Crystal record: MgSnPbBr6 (P312)

MgSnPbBr6 was modelled from MgSn2Br6 (P-31m; itself a randomly generated crystal) by replacing 50% of the Sn by Pb in an ordered pattern.

PBEsol: plane-wave DFT (our DFT code), gave the structure
PBE0: hybrid DFT (VASP), at the PBEsol geometry
LDA+SOC: plane-wave DFT (VASP), at the PBEsol geometry

Computing times, on virtual CPUs of a shared Intel Xeon (Granite Rapids) server
Method | k-points | One run
PBEsol (our DFT code) | 4×4×4 | 60 s on 1 CPU
LDA+SOC (VASP) | 4×4×4 | not given
r2SCAN (our DFT code) | 4×4×4 | 62 s on 1 CPU
PBE0 (VASP) | 2×2×2 | not given
One run is the wall time to compute the 9-atom cell from scratch, at fixed geometry with those k-points, plus any analysis of its bands, orbitals and charges, which differs between methods.

The PBE0 k-mesh misses a band edge, which was reached by a step of 0.60 eV along the PBEsol bands. The formation energy's elemental references include the Br2 molecule. In PBEsol, the conduction edge lies off the points of symmetry and was only roughly located, which at times puts the electron mass 10% or more off.

The crystal is trigonal (P312). Its primitive cell in JSON:
{"lattice_angstrom": [[7.1677, 0.0, 0.0], [-3.5839, 6.2074, 0.0], [0.0, 0.0, 6.2972]], "species": ["Mg", "Br", "Br", "Br", "Br", "Br", "Br", "Pb", "Sn"], "fractional": [[0.0, 0.0, 0.0], [0.005, 0.3202, 0.229], [0.005, 0.6848, 0.771], [0.6798, 0.6848, 0.229], [0.6798, 0.995, 0.771], [0.3152, 0.3202, 0.771], [0.3152, 0.995, 0.229], [0.6667, 0.3333, 0.5], [0.3333, 0.6667, 0.5]]}

Property | Method and value
Band gap (eV) | PBEsol gives 1.73, PBE0 gives 3.30, LDA+SOC gives 1.45
Formation energy (eV/atom) | PBEsol gives −1.130
Volume per atom (Å³) | PBEsol gives 31.13
Bulk modulus (GPa) | PBEsol gives 33
Harmonic-mean electron mass (m_e) | PBEsol gives 0.341, LDA+SOC gives 0.334

In PBEsol the gap is indirect; the valence edge is mainly Br p and Sn s.

At 0 K, PBEsol finds a vibration that is very soft or unstable.